Relaxed structures from a DFT study of gaseous GeEtCl; name: chloro(ethyl)germanium

They can include metastable forms and fragments. An ion may have rearranged or come apart. Learned potentials proposed many of the starting structures.

The neutral form of GeEtCl (2 C, 1 Cl, 1 Ge and 5 H atoms, singlet), relaxed in ωB97X-D3(BJ):
9
pbc="F F F"
Ge 1.086 -0.433 1.546
C -0.641 0.989 -0.353
C 0.066 -0.352 -0.15
H -1.204 1.015 -1.29
H -1.346 1.196 0.457
H 0.073 1.818 -0.38
H -0.643 -1.189 -0.14
H 0.768 -0.571 -0.963
Cl 1.841 -2.472 1.273

The cation of GeEtCl (2 C, 1 Cl, 1 Ge and 5 H atoms, charge +1, doublet), relaxed in ωB97X-D3(BJ):
9
pbc="F F F"
Ge 0.047 0.092 1.972
C 0.012 0.419 -0.895
C -0.638 -0.486 0.135
H -0.33 0.07 -1.876
H -0.301 1.461 -0.799
H 1.1 0.357 -0.883
H -0.292 -1.525 0.124
H -1.724 -0.431 0.193
Cl 2.125 0.042 2.029

The anion of GeEtCl (2 C, 1 Cl, 1 Ge and 5 H atoms, charge -1, doublet), relaxed in ωB97X-D3(BJ):
9
pbc="F F F"
Ge -1.644 1.098 0.748
C 0.755 -0.626 0.17
C 0.133 0.73 -0.169
H 0.074 -1.432 -0.116
H 1.717 -0.798 -0.336
H 0.926 -0.715 1.249
H 0.807 1.546 0.131
H -0.014 0.816 -1.252
Cl -2.755 -0.618 -0.426
